Relaxed structures: amorphous Si31Zr24Al23B22 oxide

A learned potential made each cell by melting and quenching, and DFT then relaxed it at 0 K.

A cell of the glass, with its volume free (Al8B8O64Si11Zr9), relaxed in r2SCAN+rVV10:
100
Lattice="10.886 0 0 0 10.886 0 0 0 10.886" pbc="T T T"
O 6.491 7.194 0.218
B 10.204 0.667 0.316
Zr 8.61 7.019 0.282
Si 3.495 5.136 0.558
O 1.383 8.985 0.623
Si 3.804 1.007 0.743
O 3.566 10.296 0.73
O 9.813 8.784 0.759
O 2.045 5.8 0.901
O 3.404 3.575 0.974
O 7.567 10.621 1.122
O 7.463 2.511 1.251
O 7.903 5.252 1.302
O 4.776 5.726 1.293
O 5.267 1.185 1.379
O 10.282 0.523 1.659
Si 6.853 1.076 1.686
O 2.605 1.588 1.757
B 2.503 2.96 1.806
O 9.727 3.533 1.888
Al 8.57 9.464 1.964
O 7.961 7.814 2.103
Zr 6.384 6.355 2.313
Al 7.974 3.739 2.398
Al 1.56 9.003 2.46
O 1.627 3.687 2.58
Al 1.684 5.624 2.635
B 10.878 0.44 2.911
O 1.043 7.401 2.868
O 3.156 9.027 2.96
O 7.137 0.993 3.327
O 0.509 10.111 3.331
O 6.569 4.412 3.401
O 10.846 5.584 3.404
O 3.155 5.683 3.615
Zr 10.697 3.448 3.737
B 10.88 6.937 3.665
O 8.763 10.089 3.66
O 10.816 1.462 3.759
O 5.582 7.702 3.767
B 7.96 0.257 4.127
O 8.67 3.666 4.16
Al 4.019 8.362 4.214
O 7.729 6.291 4.441
O 10.226 7.765 4.489
Si 7.554 4.711 4.788
Si 3.74 5.658 5.12
Al 6.39 7.076 5.256
O 5.33 5.668 5.439
Zr 10.291 9.531 5.422
O 8.068 0.49 5.465
O 5.2 1.268 5.49
O 0.512 4.116 5.46
O 3.338 7.246 5.55
O 4.227 9.494 5.561
O 3.115 4.445 5.954
O 1.877 2.096 6.2
O 1.216 9.002 6.219
Si 4.67 10.882 6.279
O 0.009 0.483 6.421
Al 6.756 1.223 6.412
Si 1.736 3.74 6.419
O 7.738 4.56 6.4
O 6.761 8.134 6.512
B 1.102 1.197 6.844
Zr 2.825 8.633 7.089
O 9.552 8.699 7.139
O 6.014 10.66 7.208
O 3.4 10.88 7.291
O 6.875 2.47 7.552
O 9.445 2.758 7.648
Si 8.009 3.592 7.725
O 1.523 4.158 7.936
Zr 7.324 9.212 8.007
O 10.651 6.339 8.069
O 1.239 1.094 8.259
O 2.685 6.878 8.275
O 8.464 10.85 8.277
Si 9.975 7.738 8.413
Zr 9.975 1.086 8.492
Al 2.79 0.511 8.853
B 3.703 6.24 8.917
O 5.006 6.651 8.879
O 8.086 4.278 9.192
O 8.494 7.733 9.185
O 2.613 9.627 9.221
Zr 0.965 5.337 9.407
O 5.879 9.059 9.387
O 0.095 8.407 9.528
O 3.343 5.204 9.782
O 3.561 1.412 10.079
O 0.3 3.636 10.121
Si 5.371 7.717 10.082
O 10.764 10.604 10.357
O 9.58 1.66 10.511
O 10.112 5.822 10.711
B 10.875 9.181 10.715
Zr 9.353 3.815 10.791
O 3.88 7.9 10.785
Si 2.872 9.161 10.759

A cell of the glass, with its volume free (Al8B8O62Si11Zr8), relaxed in r2SCAN+rVV10:
97
Lattice="10.4937 0 0 0 10.4937 0 0 0 10.4937" pbc="T T T"
O 9.895 9.615 0.023
O 5.509 10.455 0.056
B 6.706 9.862 0.227
O 9.436 4.594 0.279
O 9.442 7.001 0.291
O 6.937 8.551 0.26
O 4.77 3.478 0.379
O 7.68 0.331 0.464
Si 9.303 0.546 0.548
B 10.053 5.801 0.732
Zr 7.12 6.664 0.666
Zr 6.113 1.95 1.005
O 3.643 1.087 1.144
O 7.841 2.978 1.184
B 8.449 4.142 1.175
O 5.358 6.069 1.421
O 0.552 5.795 1.605
Al 4.421 4.498 1.756
O 8.009 5.168 2.032
O 9.647 0.779 2.117
O 3.014 5.384 2.179
O 1.327 1.665 2.278
Si 2.921 1.529 2.496
O 4.237 8.637 2.548
O 6.465 0.966 2.727
O 6.998 7.611 2.679
Al 5.208 7.237 2.762
B 0.172 1.242 2.889
O 5.762 3.912 2.898
Si 1.581 5.506 2.854
O 3.674 2.868 3.002
O 9.618 7.318 3.504
O 3.012 0.265 3.603
Al 7.388 4.474 3.685
O 1.672 6.87 3.843
O 1.169 4.318 3.852
Si 8.061 7.46 3.917
Si 3.996 9.434 3.917
O 8.643 3.345 4.095
O 0.702 9.331 4.197
Si 6.259 0.716 4.3
O 0.108 1.26 4.282
Si 4.928 3.33 4.312
O 4.798 6.596 4.338
Si 0.379 7.803 4.464
O 7.567 6.051 4.599
O 5.443 9.821 4.559
O 5.174 1.81 4.765
O 7.922 8.694 4.903
Al 1.601 0.136 4.965
O 6.32 4.032 5.144
O 3.896 4.278 5.134
O 3.141 8.708 5.062
O 7.593 0.757 5.26
Al 3.205 6.937 5.257
Zr 9.146 2.196 5.503
O 2.308 1.7 5.625
Zr 1.944 3.829 5.69
Zr 5.898 5.8 6.009
O 0.103 7.466 6.026
O 2.088 5.861 6.239
O 0.064 3.28 6.583
O 4.324 6.891 6.7
Zr 7.991 9.445 6.713
O 1.607 10.178 6.778
O 9.702 10.482 6.932
O 7.08 7.321 7.068
O 5.613 2.523 7.233
B 0.484 0.207 7.363
Al 2.528 1.401 7.404
O 8.325 2.477 7.544
O 2.815 3.188 7.525
Al 1.04 6.841 7.453
O 6.904 0.19 7.803
O 5.219 5.107 7.946
Si 6.867 1.818 7.962
O 0.832 1.283 8.172
Si 4.017 6.282 8.243
B 7.563 7.202 8.333
O 2.617 7.363 8.295
O 0.751 5.285 8.462
Zr 10.296 3.043 8.715
Zr 4.49 3.245 8.734
O 0.344 7.942 8.662
O 8.387 8.321 8.656
O 3.652 1.161 8.773
B 1.797 4.678 9.146
O 3.13 5.106 9.147
O 7.367 6.214 9.22
B 3.321 8.089 9.277
O 4.551 7.402 9.376
O 6.428 2.263 9.475
Si 9.728 8.253 9.689
O 1.443 3.541 9.812
O 2.926 9.173 9.919
O 9.654 1.765 10.082
Al 3.795 0.129 10.179

A cell of the glass, with its volume free (Al8B8O64Si11Zr9), relaxed in r2SCAN+rVV10:
100
Lattice="10.9014 0 0 0 10.9014 0 0 0 10.9014" pbc="T T T"
Si 3.221 5.832 0.235
O 9.089 8.498 0.207
O 3.808 0.151 0.329
Si 10.154 9.735 0.39
Al 9.275 1.688 0.623
Si 1.464 7.975 0.819
B 5.96 3.933 0.905
O 0.655 4.56 0.917
O 10.789 2.055 1.55
O 2.895 8.455 1.457
O 4.886 3.45 1.604
O 7.004 4.384 1.748
Al 3.598 10.095 1.718
O 3.16 5.628 1.828
O 10.427 10.006 1.996
O 8.235 1.632 2.114
Si 0.415 3.553 2.1
O 0.584 7.447 2.058
O 5.688 6.246 2.389
B 6.846 5.567 2.55
O 2.426 0.012 2.701
O 4.888 9.322 2.657
O 1.829 2.962 2.752
Zr 4.157 7.285 3
Al 10.631 8.572 3.011
Zr 6.429 2.535 3.053
Zr 0.895 0.945 3.186
O 5.303 1.006 3.216
Zr 3.56 4.064 3.297
B 8.696 1.626 3.439
O 10.382 3.909 3.356
O 7.784 5.845 3.434
O 9.744 0.848 3.856
O 9.189 8.268 3.922
Al 5.634 10.337 3.878
O 7.932 2.299 4.332
O 5.496 3.771 4.337
O 3.393 5.804 4.308
O 0.501 9.603 4.3
O 7.292 10.348 4.344
O 3.014 8.658 4.6
O 5.44 7.747 4.685
O 3.349 2.719 4.838
Zr 9.047 10.024 4.944
Al 10.429 4.219 5.088
Zr 8.169 6.743 5.167
O 0.977 1.602 5.276
Si 1.542 8.878 5.376
O 1.225 4.403 5.559
O 9.65 5.677 5.551
Si 4.334 8.421 5.639
O 4.843 10.064 5.572
O 1.047 7.382 5.654
B 10.571 1.615 5.886
Al 4.843 3.123 5.881
Al 2.079 2.935 6.025
O 9.989 2.792 6.063
O 10.129 0.371 6.394
O 4.997 1.419 6.396
Zr 2.316 6.004 6.437
O 8.47 8.626 6.379
O 7.072 5.776 6.541
B 4.96 0.128 6.646
O 1.661 9.827 6.651
O 3.564 4.206 6.75
O 3.758 7.545 6.829
O 5.773 3.613 7.455
Al 0.368 10.493 7.619
O 2.176 2.551 7.811
Si 6.663 4.941 7.817
O 5.04 10.385 7.84
Si 8.701 8.904 7.977
O 1.489 5.679 8.172
O 10.201 9.315 8.279
O 7.615 10.04 8.405
O 0.787 0.842 8.69
B 1.098 2.131 8.665
Zr 3.957 3.474 8.696
O 5.631 5.851 8.738
O 8.345 7.52 8.717
O 7.829 4.372 8.821
Si 6.114 10.003 8.991
O 0.468 3.109 9.364
O 5.749 8.499 9.465
O 4.266 1.809 9.601
Zr 0.559 5.031 9.841
Si 5.822 6.963 9.922
B 7.597 3.661 9.971
O 5.921 0.192 10.162
O 3.08 4.546 10.174
O 9.808 6.045 10.264
Si 8.673 7.16 10.275
B 4.632 0.722 10.355
O 6.228 3.745 10.485
O 8.503 2.918 10.591
O 9.579 0.196 10.711
O 1.881 6.725 10.721
O 7.186 6.678 10.783
O 0.725 9.117 10.83
O 4.544 6.696 10.865

A cell of the glass, with its volume free (Al9B7O62Si11Zr8), relaxed in r2SCAN+rVV10:
97
Lattice="10.8902 0 0 0 10.8902 0 0 0 10.8902" pbc="T T T"
O 9.504 5.663 0.248
B 2.778 7.881 0.239
O 5.586 2.639 0.643
B 5.585 3.974 0.708
O 2.278 9.036 0.727
O 3.399 6.891 0.935
Zr 5.738 0.683 1.067
O 10.342 1.388 1.138
Al 8.894 0.246 1.152
O 8.345 3.445 1.332
O 0.63 7.001 1.312
O 4.735 4.665 1.534
Si 10.518 5.74 1.494
O 9.774 9.696 1.535
O 0.386 4.332 1.825
Zr 0.617 8.897 1.864
Si 4.382 6.168 1.978
O 5.702 7.135 2.027
O 7.652 1.074 2.177
O 5.949 9.598 2.157
O 1.835 1.445 2.645
Si 7.995 2.605 2.636
B 5.796 8.335 2.656
O 9.731 6.16 2.869
O 5.027 1.067 3.019
Zr 0.387 2.754 3.012
O 9.309 2.275 3.536
O 3.737 6.018 3.506
O 6.948 3.375 3.622
O 1.397 9.355 3.621
Al 5.403 10.326 3.785
O 3.6 10.277 3.919
Zr 3.225 1.578 3.985
O 5.551 8.415 4.035
O 1.881 3.536 4.173
B 2.596 9.38 4.258
Si 9.858 5.855 4.438
Al 3.091 4.684 4.581
O 4.317 3.41 4.683
O 9.873 4.279 4.762
O 8.431 6.557 4.96
O 6.66 10.753 4.958
O 6.112 5.79 5.21
O 0.207 6.543 5.2
O 2.934 8.422 5.17
O 10.882 1.712 5.252
Zr 4.439 7.232 5.312
Al 9.401 2.644 5.363
Zr 6.136 3.556 5.42
B 7.439 5.885 5.518
O 2.362 0.759 5.617
B 6.719 0.996 5.626
O 7.711 1.97 5.722
O 3.317 5.626 6.078
O 5.482 1.544 6.162
Si 1 1.114 6.371
O 7.738 4.83 6.428
Al 0.019 7.034 6.849
O 9.749 8.306 6.922
O 7.341 8.38 6.935
O 9.573 3.186 7.169
O 0.152 10.827 7.167
O 4.806 7.611 7.303
B 8.587 8.79 7.287
O 1.354 2.227 7.497
O 1.527 7.683 7.546
Si 8.826 4.572 7.617
O 5.89 3.452 7.726
O 10.087 5.602 7.691
Si 5.417 1.862 7.86
Si 6.262 7.831 8.075
Zr 3.219 6.166 8.159
Zr 0.451 3.691 8.338
O 8.701 9.892 8.251
O 6.581 0.915 8.406
O 3.987 1.668 8.488
O 6.8 6.385 8.478
Si 10.318 10.36 8.526
O 1.717 5.081 8.608
O 2.651 10.059 8.575
Si 1.764 8.77 8.758
O 8.122 4.29 9.046
Al 6.185 4.815 8.982
O 4.486 5.207 9.141
O 6.222 8.968 9.188
Al 7.16 10.424 9.244
O 0.252 9.161 9.264
Al 3.155 0.546 9.57
O 10.087 0.642 9.6
O 2.62 7.678 9.732
O 10.77 3.094 10.094
O 1.701 1.16 10.367
Si 0.178 1.565 10.578
O 4.398 0.128 10.733
O 6.488 4.694 10.79
O 7.556 0.008 10.864
Al 8.296 4.484 10.858

A cell of the glass, with its volume free (Al8B8O64Si11Zr9), relaxed in r2SCAN+rVV10:
100
Lattice="10.617 0 0 0 10.617 0 0 0 10.617" pbc="T T T"
B 4.565 0.245 0.106
O 4.346 5.709 0.417
O 10.414 0.258 0.537
O 3.039 7.743 0.514
O 8.898 2.404 0.633
Si 0.58 4.763 0.637
O 9.716 8.388 0.563
Zr 6.759 2.451 0.688
O 3.398 2.927 1.132
B 6.831 7.602 1.058
O 3.83 0.242 1.243
O 1.637 5.802 1.31
O 5.555 7.954 1.283
Si 10.073 9.686 1.692
B 9.588 2.816 1.792
O 10.397 3.902 1.752
Al 3.308 6.367 1.787
O 7.672 6.958 1.868
O 8.441 10.022 1.896
Si 3.139 1.565 1.997
O 0.825 8.72 2.044
O 1.575 1.404 2.178
O 5.819 3.32 2.286
O 6.971 1.188 2.497
O 9.309 2.146 2.934
Si 8.513 0.652 3.031
O 4.268 5.716 3.243
O 2.766 7.417 3.227
O 10.186 10.526 3.231
O 3.887 1.754 3.421
Al 5.582 4.538 3.546
Si 7.594 6.843 3.502
Si 1.64 8.571 3.506
Al 5.702 1.827 3.571
Al 1.057 0.761 3.712
O 6.952 5.47 3.947
O 9.148 6.895 3.932
O 2.183 10.017 3.922
O 6.828 8.153 4.08
B 3.469 6.53 4.33
O 8.081 0.436 4.613
O 0.689 8.024 4.679
O 5.426 0.432 4.798
O 5.676 3.178 4.759
O 2.533 5.576 4.856
O 1.524 1.783 5.034
Si 9.91 7.441 5.237
O 4.123 7.372 5.265
Zr 6.737 9.605 5.364
Zr 3.522 1.437 5.588
O 8.976 8.658 5.899
B 8.414 1.145 5.957
O 7.94 2.41 6.092
O 3.464 3.327 6.108
O 9.82 0.91 6.178
Si 2.554 4.661 6.174
Al 6.345 3.02 6.39
O 10.139 6.351 6.371
O 3.283 9.953 6.494
Al 4.142 8.396 6.643
O 1.089 4.198 6.679
O 7.752 0.129 6.948
Zr 0.375 2.331 7.048
B 2.066 10.341 7.018
O 5.727 9.12 7.102
O 0.97 9.566 7.071
O 5.38 1.675 7.213
O 2.093 1.074 7.331
O 6.238 4.468 7.281
O 3.172 5.616 7.339
Zr 9.665 9.733 7.475
B 6.716 5.413 8.084
Zr 9.985 5.476 8.146
B 2.659 6.615 8.068
O 9.822 3.514 8.166
O 3.504 7.742 8.201
O 7.971 5.813 8.266
Zr 6.196 0.42 8.444
O 1.477 6.55 8.73
O 9.62 7.874 8.689
O 10.446 0.941 8.765
O 5.601 6.011 8.921
O 3.887 3.749 9.334
O 7.542 1.581 9.407
O 8.446 9.939 9.387
O 1.414 9.31 9.729
O 4.812 9.825 9.812
Al 1.118 0.359 9.916
O 2.437 1.46 9.862
Si 5.011 4.78 9.896
Si 8.697 8.404 9.906
Al 9.124 1.034 9.995
Zr 4.702 7.749 10.065
Si 2.781 2.974 10.245
O 1.374 3.776 10.232
O 5.298 1.344 10.343
O 6.374 4.075 10.32
O 10.286 5.75 10.333
O 7.232 7.835 10.316
Zr 1.045 7.595 10.519

A cell of the glass, with its volume free (Al8B8O62Si11Zr8), relaxed in r2SCAN+rVV10:
97
Lattice="11.138 0 0 0 11.138 0 0 0 11.138" pbc="T T T"
O 6.489 6.688 0.146
O 8.645 9.265 0.137
O 3.428 10.943 0.199
Al 9.416 10.874 0.188
O 8.129 0.911 0.321
Zr 3.013 9.028 0.254
Si 6.557 0.83 0.432
O 9.323 6.074 0.595
O 5.13 4.538 0.769
B 10.799 3.53 0.891
O 0.462 2.456 0.976
Si 4.633 3.011 1.084
O 6.054 10.557 1.063
O 5.949 2.087 1.31
Si 6.073 5.688 1.396
O 1.508 8.636 1.515
O 10.588 11.019 1.495
O 10.306 4.157 2.017
O 7.431 4.992 2.063
O 4.187 8.924 2.157
O 3.718 3.057 2.415
Al 9.258 5.627 2.4
Si 5.5 9.879 2.39
Zr 0.462 1.132 2.491
O 5.415 6.494 2.601
O 6.756 8.974 2.874
O 2.762 5.508 3.032
Si 1.042 9.096 2.978
O 8.348 7.262 3.335
B 7.398 4.411 3.396
O 10.675 8.925 3.444
O 1.641 10.617 3.433
O 5.149 11.074 3.428
O 1.397 3.204 3.54
Si 2.846 3.946 3.457
Zr 3.783 7.151 3.542
O 10.305 1.898 3.741
O 10.523 6.06 3.666
B 7.231 8.009 3.676
O 8.657 4.426 3.877
O 6.307 4.064 4.036
Zr 10.662 3.782 4.112
O 2.015 8.294 4.073
Al 9.901 7.607 4.206
Al 2.698 9.873 4.825
O 4.255 8.921 4.864
Si 5.132 0.338 4.999
O 3.439 3.861 4.956
O 6.708 7.88 4.957
O 5.627 1.77 5.307
O 4.029 6.47 5.423
O 3.535 0.219 5.47
Al 6.439 3.216 5.57
Si 5.627 8.849 5.76
O 6.058 10.402 5.836
O 1.04 5.594 5.887
O 9.523 8.064 5.915
O 10.607 3.867 6.247
O 1.685 9.949 6.35
O 7.903 3.126 6.45
Al 2.524 6.346 6.381
Si 3.72 3.844 6.54
B 11.078 5.156 6.504
O 5.342 4.021 6.711
O 7.477 5.785 7.044
O 2.951 2.602 7.134
Al 8.797 6.886 7.086
O 2.168 7.794 7.196
O 5.488 8.126 7.172
B 1.416 8.871 7.151
Zr 2.391 0.758 7.299
O 10.203 5.829 7.334
Zr 5.478 6.126 7.269
Al 9.684 9.268 7.31
O 9.471 10.943 7.281
O 3.332 5.184 7.422
Zr 9.003 3.901 7.758
O 0.584 1.001 7.889
O 0.242 8.925 7.976
O 8.67 8.162 8.305
Si 10.191 0.746 8.416
O 9.522 2.224 8.565
O 3.451 0.523 8.884
O 5.485 6.228 9.206
B 0.542 8.558 9.397
O 8.802 5.309 9.558
O 1.748 8.937 9.811
O 10.214 11.055 9.79
O 10.751 7.843 10.034
O 5.697 0.842 10.171
Si 4.071 0.906 10.319
B 5.374 6.895 10.371
Zr 8.808 7.65 10.369
B 9.498 5.087 10.707
O 4.354 7.686 10.727
O 10.368 4.048 10.817
O 3.783 2.393 10.967
